Relaxed crystal structures

Cs2CdInOF5 (I4mm), relaxed in r2SCAN+rVV10:
{"group": "I4mm", "cell": {"a": 6.322, "c": 8.557}, "sites": [["Cs", "4b", 0, 0.5, 0.25], ["In", "2a", 0, 0, 0.0157], ["Cd", "2a", 0, 0, 0.4891], ["O", "2a", 0, 0, 0.247], ["F", "2a", 0, 0, 0.762], ["F", "8c", 0.24, 0.24, 0.997]]}

Cs5Cd3F11 (P4/mmm), relaxed in r2SCAN+rVV10:
{"group": "P4/mmm", "cell": {"a": 4.433, "c": 19.135}, "sites": [["Cd", "1a", 0, 0, 0], ["Cd", "2g", 0, 0, 0.2335], ["Cs", "2h", 0.5, 0.5, 0.1161], ["Cs", "2h", 0.5, 0.5, 0.3457], ["Cs", "1b", 0, 0, 0.5], ["F", "2f", 0, 0.5, 0], ["F", "2g", 0, 0, 0.1166], ["F", "4i", 0, 0.5, 0.2327], ["F", "2g", 0, 0, 0.349], ["F", "1d", 0.5, 0.5, 0.5]]}
